Relaxed structures: I41/amd MoB(001) on P63mc AlN(10-10)

5 cells of MoB(001) on 3 of AlN(10-10), with [010] along [1-210]; the film is strained by −0.4% and −4.2% in the plane and +2.2% along its normal. The learned potential PET-MAD placed the film on the substrate, for up to three pairs of terminations. DFT then relaxed up to 6 Å on each side of the interface, with the rest of the substrate held and the rest of the film rigid, and the same atoms of each slab alone.

The interface (42 Al, 30 B, 30 Mo and 42 N atoms), relaxed in r2SCAN+rVV10:
144
Lattice="3.1016 0 0 0 14.9154 0 0 0 44.8" pbc="T T F"
N 3.1 3.088 7.234
N 3.1 8.06 7.234
N 3.1 13.032 7.234
Al 3.099 4.838 7.43
Al 3.099 9.81 7.43
Al 3.099 14.782 7.43
Al 1.55 2.504 8.001
Al 1.55 7.476 8.001
Al 1.55 12.448 8.001
N 1.548 0.605 8.063
N 1.548 5.576 8.063
N 1.548 10.548 8.063
N 1.55 3.065 9.874
Al 1.55 4.949 9.91
N 1.55 8.037 9.874
Al 1.55 9.921 9.91
N 1.55 13.008 9.874
Al 1.55 14.893 9.91
N 3.1 0.586 10.76
Al 3.1 2.49 10.756
N 3.1 5.558 10.76
Al 3.1 7.461 10.756
N 3.1 10.53 10.76
Al 3.1 12.433 10.756
N 0 3.066 12.555
Al 0 4.963 12.555
N 0 8.038 12.555
Al 0 9.935 12.555
N 0 13.01 12.555
Al 0 14.907 12.555
N 1.551 0.58 13.45
Al 1.551 2.478 13.45
N 1.551 5.552 13.45
Al 1.551 7.449 13.45
N 1.551 10.524 13.45
Al 1.551 12.421 13.45
N 1.551 3.066 15.241
Al 1.551 4.963 15.241
N 1.551 8.038 15.241
Al 1.551 9.935 15.241
N 1.551 13.01 15.241
Al 1.551 14.907 15.241
N 0 0.58 16.136
Al 0 2.478 16.136
N 0 5.552 16.136
Al 0 7.449 16.136
N 0 10.524 16.136
Al 0 12.421 16.136
N 0 3.066 17.927
Al 0 4.963 17.927
N 0 8.038 17.927
Al 0 9.935 17.927
N 0 13.01 17.927
Al 0 14.907 17.927
N 1.551 0.58 18.822
Al 1.551 2.478 18.822
N 1.551 5.552 18.822
Al 1.551 7.449 18.822
N 1.551 10.524 18.822
Al 1.551 12.421 18.822
N 1.551 3.071 20.583
Al 1.551 4.968 20.601
N 1.551 8.057 20.616
Al 1.551 9.953 20.63
N 1.551 13.005 20.627
Al 1.551 14.906 20.639
Al 0 2.462 21.445
N 0 0.577 21.542
N 0 5.575 21.475
Al 0 7.459 21.504
Al 0 12.441 21.535
N 0 10.53 21.551
N 0.001 3.118 23.167
Al 0.001 4.961 23.25
N 0.001 7.972 23.331
Al 0.001 9.876 23.346
N 0.001 13.109 23.337
Al 0.001 0.134 23.427
Al 1.551 2.679 24.058
N 1.552 0.841 24.225
N 1.551 5.389 24.159
Al 1.551 7.305 24.242
N 1.552 10.559 24.153
Al 1.551 12.436 24.164
B 0.001 3.055 26.184
B 0.001 8.984 26.271
Mo 1.552 10.496 26.271
B 0.001 12.031 26.296
Mo 1.552 4.665 26.361
B 0.001 6.173 26.361
B 0.001 14.883 26.422
Mo 1.552 1.451 26.47
Mo 1.552 13.424 26.834
Mo 1.552 7.613 26.862
Mo 0.001 3.067 28.496
Mo 0.001 0.112 28.635
Mo 0.001 6.003 28.613
Mo 0.001 11.963 28.64
Mo 0.001 9.089 28.651
B 1.552 1.599 29.263
B 1.552 4.532 29.271
B 1.552 7.543 29.296
B 1.552 13.496 29.295
B 1.552 10.522 29.373
B 1.552 0.094 30.346
B 1.552 3.065 30.276
B 1.552 6.035 30.33
B 1.552 9.021 30.363
B 1.552 12.022 30.358
Mo 0.001 1.585 31.077
Mo 0.001 4.546 31.073
Mo 0.001 7.527 31.097
Mo 0.001 10.525 31.125
Mo 0.001 13.514 31.098
Mo 1.552 0.081 32.884
Mo 1.552 3.064 32.884
Mo 1.552 6.047 32.884
Mo 1.552 9.03 32.884
Mo 1.552 12.014 32.884
B 0.001 1.572 33.61
B 0.001 4.555 33.61
B 0.001 7.538 33.61
B 0.001 10.522 33.61
B 0.001 13.505 33.61
B 1.551 1.571 34.668
B 1.551 4.555 34.668
B 1.551 7.538 34.668
B 1.551 10.521 34.668
B 1.551 13.504 34.668
Mo 0.001 0.08 35.345
Mo 0.001 3.063 35.345
Mo 0.001 6.046 35.345
Mo 0.001 9.029 35.345
Mo 0.001 12.012 35.345
Mo 1.552 1.574 37.282
Mo 1.552 4.557 37.282
Mo 1.552 7.54 37.282
Mo 1.552 10.523 37.282
Mo 1.552 13.506 37.282
B 0.001 0.084 37.611
B 0.001 3.067 37.611
B 0.001 6.051 37.611
B 0.001 9.034 37.611
B 0.001 12.017 37.611

The strained slab of I41/amd MoB(001) alone (30 B and 30 Mo atoms), relaxed in r2SCAN+rVV10:
60
Lattice="3.1016 0 0 0 14.9154 0 0 0 25.6" pbc="T T F"
B 0.003 0.12 7.12
B 0.003 3.103 7.12
B 0.003 6.086 7.12
B 0.003 9.069 7.12
B 0.003 12.052 7.12
Mo 1.554 1.611 7.555
Mo 1.554 4.595 7.555
Mo 1.554 7.578 7.555
Mo 1.554 10.561 7.555
Mo 1.554 13.544 7.555
Mo 0.003 0.12 9.421
Mo 0.003 3.103 9.421
Mo 0.003 6.086 9.421
Mo 0.003 9.069 9.421
Mo 0.003 12.052 9.421
B 1.554 1.611 10.121
B 1.554 4.595 10.121
B 1.554 7.578 10.121
B 1.554 10.561 10.121
B 1.554 13.544 10.121
B 1.554 0.12 11.162
B 1.554 3.103 11.162
B 1.554 6.086 11.162
B 1.554 9.069 11.162
B 1.554 12.052 11.162
Mo 0.003 1.611 11.899
Mo 0.003 4.595 11.899
Mo 0.003 7.578 11.899
Mo 0.003 10.561 11.899
Mo 0.003 13.544 11.899
Mo 1.554 0.12 13.703
Mo 1.554 3.103 13.703
Mo 1.554 6.086 13.703
Mo 1.554 9.069 13.703
Mo 1.554 12.052 13.703
B 0.002 1.611 14.428
B 0.002 4.594 14.428
B 0.002 7.577 14.428
B 0.002 10.56 14.428
B 0.002 13.543 14.428
B 1.553 1.61 15.487
B 1.553 4.593 15.487
B 1.553 7.576 15.487
B 1.553 10.559 15.487
B 1.553 13.543 15.487
Mo 0.003 0.119 16.164
Mo 0.003 3.102 16.164
Mo 0.003 6.085 16.164
Mo 0.003 9.068 16.164
Mo 0.003 12.051 16.164
Mo 1.553 1.613 18.1
Mo 1.553 4.596 18.1
Mo 1.553 7.579 18.1
Mo 1.553 10.562 18.1
Mo 1.553 13.545 18.1
B 0.003 0.123 18.429
B 0.003 3.106 18.429
B 0.003 6.089 18.429
B 0.003 9.072 18.429
B 0.003 12.055 18.429
